Relaxed surfaces of NaAlGe (P4/nmm)

Miller indices refer to the conventional cell with roughly a = 4.1 Å, c = 7.3 Å. A slab's termination, or an adsorbate's site, needn't be the most stable one. Unless it was free, the lattice is the bulk crystal's, which may come from another functional.

A (001) slab (4 Al, 4 Ge and 4 Na atoms), relaxed in r2SCAN+rVV10:
12
Lattice="4.1339 0 0 0 4.1339 0 0 0 27.4376" pbc="T T F"
Na 3.1 3.1 7.451
Ge 1.033 1.033 8.465
Al 3.1 1.033 10.057
Al 1.033 3.1 10.057
Ge 3.1 3.1 11.633
Na 1.033 1.033 12.703
Na 3.1 3.1 14.735
Ge 1.033 1.033 15.804
Al 3.1 1.033 17.38
Al 1.033 3.1 17.38
Ge 3.1 3.1 18.973
Na 1.033 1.033 19.987

A (101) slab (8 Al, 8 Ge and 8 Na atoms), relaxed in r2SCAN+rVV10:
24
Lattice="4.1339 0 0 0 8.4069 0 0 0 28.4134" pbc="T T F"
Na 3.1 0.683 7.572
Al 3.1 5.837 8.1
Ge 1.033 7.149 8.569
Ge 3.1 3.441 8.883
Al 1.033 4.772 9.71
Na 1.033 1.508 10.203
Na 3.1 7.13 11.064
Al 3.1 3.838 11.507
Ge 1.033 5.19 12.307
Ge 3.1 1.448 12.516
Al 1.033 2.806 13.313
Na 1.033 7.904 13.803
Na 3.1 5.12 14.61
Al 3.1 1.811 15.1
Ge 1.033 3.169 15.898
Ge 3.1 7.834 16.107
Al 1.033 0.779 16.907
Na 1.033 5.894 17.35
Na 3.1 3.109 18.21
Al 3.1 8.252 18.704
Ge 1.033 1.176 19.531
Ge 3.1 5.875 19.845
Al 1.033 7.187 20.314
Na 1.033 3.934 20.842

A (212) slab (14 Al, 14 Ge and 14 Na atoms), relaxed in r2SCAN+rVV10:
42
Lattice="8.4069 0 0 -2.0328 9.0175 0 0 0 26.4583" pbc="T T F"
Na -1.391 7.897 7.445
Ge 7.129 1.159 7.777
Al 3.851 8.083 8.075
Ge 1.398 8.418 8.722
Al 4.929 1.521 8.805
Na 7.065 3.957 8.893
Na 1.492 1.802 9.012
Ge 5.138 6.303 9.327
Al 3.86 4.179 9.639
Al 2.774 6.781 10.32
Ge 1.43 4.567 10.361
Na -0.528 6.974 10.712
Na 7.168 0.188 10.789
Al 3.811 0.359 11.157
Ge 5.192 2.582 11.172
Al 2.785 3.014 12.007
Ge 1.438 0.801 12.081
Na -0.501 3.234 12.358
Na 5.127 5.447 12.37
Ge 3.151 7.809 12.731
Al 1.816 5.599 12.803
Ge -0.567 6.04 13.727
Al 0.768 8.25 13.656
Na 5.118 1.597 14.1
Na 5.865 8.401 14.088
Ge 3.179 4.03 14.377
Al 1.832 1.817 14.452
Ge 7.832 2.249 15.286
Al 0.806 4.473 15.302
Na 5.856 4.643 15.669
Na 3.112 6.875 15.747
Ge 3.187 0.264 16.098
Al -0.19 7.067 16.139
Al 0.757 0.652 16.82
Ge 5.854 7.545 17.132
Na 3.125 3.029 17.446
Na 5.959 0.874 17.565
Al -0.312 3.31 17.654
Ge 1.186 5.43 17.737
Al -1.267 5.765 18.383
Ge 5.895 3.672 18.681
Na 3.975 5.952 19.014

A (100) slab (8 Al, 8 Ge and 8 Na atoms), relaxed in r2SCAN+rVV10:
24
Lattice="4.1339 0 0 0 7.3203 0 0 0 29.2888" pbc="T T F"
Ge 3.1 1.604 7.414
Na 3.1 4.702 7.359
Al 1.033 0.267 7.574
Ge 1.033 5.756 9.421
Al 3.1 0.038 9.491
Na 1.033 2.722 9.537
Al 1.033 0.023 11.549
Na 3.1 4.697 11.509
Ge 3.1 1.586 11.597
Na 1.033 2.656 13.632
Ge 1.033 5.738 13.582
Al 3.1 7.308 13.634
Al 1.033 0.013 15.655
Ge 3.1 1.582 15.706
Na 3.1 4.664 15.657
Ge 1.033 5.734 17.692
Al 3.1 7.297 17.74
Na 1.033 2.623 17.78
Na 3.1 4.599 19.752
Al 1.033 7.282 19.798
Ge 3.1 1.564 19.868
Al 3.1 7.053 21.714
Na 1.033 2.618 21.93
Ge 1.033 5.717 21.875

A (313) slab (18 Al, 18 Ge and 18 Na atoms), relaxed in r2SCAN+rVV10:
54
Lattice="8.4069 0 0 -2.0328 12.9137 0 0 0 26.1462" pbc="T T F"
Na -1.411 11.206 7.499
Ge 7.108 0.501 8.116
Al 3.82 11.315 8.136
Na 7.056 7.136 8.626
Ge 1.377 11.537 8.832
Ge 5.117 9.388 9.122
Al 4.893 0.742 9.179
Al 3.812 7.255 9.171
Na 1.482 0.953 9.431
Na 7.087 3.097 9.591
Ge 1.418 7.503 9.928
Ge 5.144 5.372 10.183
Al 2.764 9.718 10.205
Al 3.874 3.214 10.284
Na -0.532 9.874 10.628
Na 5.126 12.053 10.974
Ge 1.445 3.517 11.071
Al 2.801 5.72 11.286
Al 1.779 12.178 11.369
Ge 5.191 1.463 11.686
Na -0.526 5.863 11.697
Na 5.124 8.087 12.021
Ge -0.594 12.495 12.358
Al 2.77 1.781 12.539
Al 1.801 8.209 12.45
Ge 3.157 10.418 12.715
Na 7.907 1.898 12.941
Na 5.117 4.122 13.205
Ge -0.573 8.516 13.431
Al 1.847 4.239 13.607
Al 0.783 10.725 13.696
Ge 3.179 6.439 13.788
Na 5.868 10.847 14.125
Na 5.143 0.157 14.449
Ge -0.574 4.557 14.46
Al 0.805 6.756 14.777
Al 1.816 0.3 14.861
Ge 3.172 2.503 15.075
Na 5.865 6.88 15.173
Na 3.116 9.06 15.519
Al 0.743 2.806 15.862
Al -0.18 9.216 15.941
Ge 7.88 0.648 15.963
Ge 1.166 11.431 16.219
Na 5.937 2.923 16.555
Na 3.135 5.067 16.715
Al -0.276 5.279 16.967
Ge 5.874 9.546 17.024
Al -1.228 11.679 16.975
Ge 1.207 7.397 17.314
Na 3.935 11.798 17.52
Ge 5.916 5.52 18.031
Al 7.171 7.619 18.01
Na 3.995 7.728 18.647

A (111) slab (10 Al, 10 Ge and 10 Na atoms), relaxed in r2SCAN+rVV10:
30
Lattice="5.8463 0 0 2.9231 7.8823 0 0 0 27.2267" pbc="T T F"
Ge 5.846 0.813 7.491
Na 2.923 1.756 7.535
Al 4.323 6.85 8.306
Al 7.369 6.85 8.306
Na 5.846 3.76 8.376
Ge 2.923 4.733 8.838
Ge 5.846 7.687 10.252
Na 5.846 0.846 10.591
Al 4.353 5.664 10.909
Al 7.34 5.664 10.909
Na 2.923 2.698 11.173
Ge 5.846 3.686 11.646
Ge 2.923 6.627 12.872
Na 5.846 7.629 13.283
Al 4.396 4.63 13.613
Al 7.297 4.63 13.613
Na 5.846 1.631 13.944
Ge 2.923 2.634 14.355
Ge 5.846 5.574 15.58
Na 2.923 6.562 16.054
Al 1.493 3.596 16.318
Al 4.353 3.596 16.318
Na 2.923 0.532 16.636
Ge 5.846 1.574 16.974
Ge 2.923 4.528 18.389
Al 1.523 2.411 18.92
Al 4.323 2.411 18.92
Na 5.846 5.5 18.851
Ge 2.923 0.565 19.736
Na 2.923 7.504 19.692

A (211) slab (12 Al, 12 Ge and 12 Na atoms), relaxed in r2SCAN+rVV10:
36
Lattice="8.4069 0 0 4.0656 8.3017 0 0 0 25.7006" pbc="T T F"
Ge 4.997 7.402 7.504
Na 7.704 6.085 8.067
Al 11.239 6.477 8.099
Na 2.791 1.293 8.278
Al 8.049 0.64 8.926
Ge 2.817 4.202 9.156
Ge 9.638 8.199 9.219
Na 5.577 2.911 9.798
Al 9.008 3.282 9.845
Na 4.901 6.339 10.472
Al 9.959 5.929 10.611
Ge 7.531 5.024 11.049
Ge 0.896 1.092 11.176
Al 6.875 0.206 11.505
Na 7.659 8.122 11.586
Na 2.85 3.264 12.164
Al 7.875 2.834 12.434
Ge 11.31 6.294 12.84
Ge 5.504 1.941 12.861
Al 8.939 5.4 13.266
Na 5.557 4.97 13.537
Na 0.748 0.112 14.114
Al 9.938 8.028 14.196
Ge 7.511 7.142 14.525
Ge 9.283 3.211 14.652
Al 6.854 2.305 15.089
Na 3.506 1.895 15.228
Al 7.806 4.952 15.856
Na 2.83 5.323 15.903
Ge 7.176 0.035 16.481
Ge 5.589 4.032 16.545
Al 8.765 7.594 16.775
Na 5.616 6.942 17.422
Al 5.574 1.757 17.601
Na 9.11 2.149 17.634
Ge 3.41 0.832 18.197

A (302) slab (16 Al, 16 Ge and 16 Na atoms), relaxed in r2SCAN+rVV10:
48
Lattice="4.1339 0 0 0 23.4656 0 0 0 25.7817" pbc="T T F"
Al 3.1 23.216 7.705
Na 3.1 18.027 7.861
Ge 1.033 1.096 8.028
Al 3.1 14.869 8.81
Ge 3.1 20.904 8.795
Na 1.033 3.946 9
Na 3.1 9.683 9.058
Ge 1.033 16.236 9.12
Al 1.033 22.389 9.439
Ge 3.1 12.601 9.911
Al 3.1 6.566 10.108
Na 3.1 1.378 10.382
Ge 1.033 7.905 10.368
Na 1.033 19.193 10.368
Al 1.033 14.049 10.566
Ge 3.1 4.301 11.341
Al 3.1 21.641 11.326
Na 1.033 10.903 11.541
Na 3.1 16.568 11.584
Al 1.033 5.765 11.905
Ge 1.033 23.097 11.98
Al 3.1 13.358 12.459
Ge 3.1 19.443 12.698
Na 1.033 2.541 12.911
Na 3.1 8.248 12.871
Ge 1.033 14.811 13.084
Al 1.033 20.896 13.322
Ge 3.1 11.157 13.801
Al 3.1 5.023 13.876
Na 1.033 17.686 14.198
Na 3.1 23.351 14.241
Ge 1.033 6.488 14.44
Al 1.033 12.613 14.456
Al 3.1 20.206 15.216
Ge 3.1 2.883 15.414
Na 1.033 9.411 15.399
Na 3.1 15.062 15.413
Al 1.033 4.222 15.673
Ge 1.033 21.653 15.871
Al 3.1 11.866 16.342
Na 1.033 1.105 16.723
Ge 3.1 18.018 16.662
Na 3.1 6.842 16.782
Ge 1.033 13.35 16.987
Al 1.033 19.385 16.972
Ge 3.1 9.693 17.754
Na 1.033 16.228 17.921
Al 1.033 11.038 18.077

A (223) slab (18 Al, 18 Ge and 18 Na atoms), relaxed in r2SCAN+rVV10:
54
Lattice="5.8463 0 0 2.9231 17.066 0 0 0 25.7417" pbc="T T F"
Ge 5.846 0.552 7.481
Na 2.923 1.449 7.661
Na 5.846 12.75 7.667
Al 4.303 15.671 8.041
Al 7.39 15.671 8.041
Ge 2.923 13.486 8.202
Ge 2.923 8.249 8.702
Na 5.846 3.263 8.834
Na 5.846 9.096 9.073
Al 1.526 6.297 9.232
Al 4.32 6.297 9.232
Ge 2.923 4.127 9.434
Na 2.923 11.004 10.011
Ge 5.846 16.134 10.081
Al 4.345 14.038 10.402
Al 7.348 14.038 10.402
Na 5.846 0.035 10.574
Ge 5.846 11.948 10.752
Ge 5.846 6.822 11.29
Na 2.923 1.768 11.386
Al 1.497 4.73 11.616
Al 4.349 4.73 11.616
Na 2.923 7.809 11.773
Ge 5.846 2.662 12.038
Ge 2.923 14.652 12.505
Na 5.846 9.547 12.655
Al 4.392 12.56 12.871
Al 7.301 12.56 12.871
Na 5.846 15.572 13.086
Ge 2.923 10.467 13.237
Ge 2.923 5.392 13.704
Na 5.846 0.244 13.969
Al 1.426 3.324 14.125
Al 4.42 3.324 14.125
Na 5.846 6.286 14.356
Ge 2.923 1.231 14.452
Ge 5.846 13.171 14.99
Na 2.923 8.019 15.167
Al 4.345 11.082 15.339
Al 7.348 11.082 15.339
Ge 5.846 8.985 15.661
Na 2.923 14.116 15.731
Ge 5.846 3.927 16.308
Al 1.397 1.756 16.51
Al 4.45 1.756 16.51
Na 5.846 16.024 16.669
Na 2.923 4.791 16.907
Ge 2.923 16.871 17.039
Ge 2.923 11.633 17.54
Al 4.303 9.448 17.701
Al 7.39 9.448 17.701
Na 5.846 6.605 18.081
Na 5.846 12.37 18.075
Ge 2.923 7.501 18.261

A (114) slab (14 Al, 14 Ge and 14 Na atoms), relaxed in r2SCAN+rVV10:
42
Lattice="5.8463 0 0 0 13.795 0 0 0 27.0657" pbc="T T F"
Na 0 1.18 7.516
Ge 2.923 1.687 8.266
Al 1.524 3.747 8.992
Al 4.322 3.747 8.992
Na 2.923 12.517 8.995
Ge 2.923 5.744 9.359
Ge 0 13.08 9.946
Na 0 6.322 10.091
Al 1.502 1.317 10.509
Al 4.344 1.317 10.509
Na 0 10.148 10.497
Ge 0 3.347 11.086
Ge 2.923 10.69 11.423
Na 2.923 7.63 11.789
Na 2.923 3.995 11.938
Al 1.465 12.723 12.1
Al 4.382 12.723 12.1
Ge 2.923 0.986 12.662
Ge 0 8.201 12.848
Na 0 5.178 13.496
Al 1.467 10.247 13.533
Al 4.38 10.247 13.533
Na 0 1.52 13.569
Ge 0 12.292 14.218
Ge 2.923 5.712 14.404
Al 1.465 7.77 14.965
Al 4.382 7.77 14.965
Na 2.923 2.703 15.127
Na 2.923 12.863 15.276
Ge 2.923 9.803 15.642
Ge 0 3.352 15.98
Al 1.502 5.381 16.556
Al 4.344 5.381 16.556
Na 0 10.345 16.568
Na 0 0.376 16.975
Ge 0 7.413 17.12
Ge 2.923 0.955 17.706
Al 1.524 2.951 18.074
Al 4.322 2.951 18.074
Na 2.923 7.977 18.07
Ge 2.923 5.011 18.8
Na 0 5.518 19.55

A (301) slab (16 Al, 16 Ge and 16 Na atoms), relaxed in r2SCAN+rVV10:
48
Lattice="4.1339 0 0 0 22.3465 0 0 0 25.3507" pbc="T T F"
Na 3.1 2.122 7.461
Al 3.1 14.338 7.766
Ge 3.1 5.129 7.942
Ge 1.033 15.728 7.872
Al 1.033 6.388 8.404
Na 1.033 18.693 8.362
Na 3.1 9.215 8.718
Ge 1.033 0.545 9.039
Al 3.1 21.519 9.013
Ge 3.1 12.239 9.222
Al 1.033 13.823 9.626
Na 1.033 3.591 9.841
Na 3.1 16.409 10.155
Al 3.1 6.203 10.316
Ge 1.033 7.799 10.603
Ge 3.1 19.489 10.604
Al 1.033 21.051 10.919
Na 1.033 10.879 11.118
Na 3.1 1.277 11.468
Al 3.1 13.412 11.605
Ge 1.033 14.97 11.999
Ge 3.1 4.298 12.097
Al 1.033 5.838 12.361
Na 1.033 17.995 12.515
Na 3.1 8.486 12.836
Al 3.1 20.644 12.989
Ge 1.033 22.183 13.254
Ge 3.1 11.511 13.351
Al 1.033 13.069 13.746
Na 1.033 2.858 13.883
Na 3.1 15.602 14.233
Al 3.1 5.43 14.432
Ge 1.033 6.992 14.747
Ge 3.1 18.683 14.747
Al 1.033 20.279 15.034
Na 1.033 10.072 15.196
Na 3.1 0.544 15.509
Al 3.1 12.658 15.725
Ge 1.033 14.242 16.128
Ge 3.1 3.59 16.311
Al 1.033 4.962 16.338
Na 1.033 17.266 16.633
Al 3.1 20.094 16.947
Na 3.1 7.789 16.989
Ge 1.033 21.353 17.409
Ge 3.1 10.753 17.478
Al 1.033 12.143 17.585
Na 1.033 2.013 17.89

A (301) slab (16 Al, 16 Ge and 16 Na atoms), relaxed in r2SCAN+rVV10:
48
Lattice="4.1339 0 0 0 22.3465 0 0 0 26.3307" pbc="T T F"
Al 3.1 22.332 7.633
Ge 1.033 1.368 7.735
Na 1.033 4.388 8.208
Na 3.1 17.233 8.677
Al 3.1 7.24 8.924
Ge 1.033 8.596 9.015
Ge 3.1 20.218 9.081
Na 1.033 11.597 9.542
Al 1.033 21.788 9.467
Na 3.1 2.066 9.996
Al 3.1 14.331 10.231
Ge 1.033 15.694 10.284
Ge 3.1 5.112 10.404
Al 1.033 6.686 10.783
Na 1.033 18.837 10.938
Na 3.1 9.261 11.313
Al 3.1 21.389 11.443
Ge 1.033 0.585 11.849
Ge 3.1 12.29 11.812
Al 1.033 13.828 12.133
Na 1.033 3.661 12.297
Na 3.1 16.436 12.692
Al 3.1 6.259 12.799
Ge 1.033 7.795 13.149
Ge 3.1 19.451 13.181
Al 1.033 20.987 13.532
Na 1.033 10.81 13.639
Na 3.1 1.239 14.034
Al 3.1 13.418 14.197
Ge 3.1 4.315 14.482
Ge 1.033 14.956 14.519
Al 1.033 5.857 14.888
Na 1.033 17.985 15.017
Na 3.1 8.409 15.393
Al 3.1 20.56 15.547
Ge 1.033 22.134 15.927
Ge 3.1 11.553 16.046
Al 1.033 12.915 16.099
Na 1.033 2.833 16.335
Na 3.1 15.649 16.789
Al 3.1 5.458 16.864
Ge 1.033 7.028 17.25
Ge 3.1 18.65 17.315
Al 1.033 20.006 17.407
Na 1.033 10.014 17.653
Na 3.1 0.512 18.122
Ge 3.1 3.532 18.596
Al 1.033 4.914 18.697
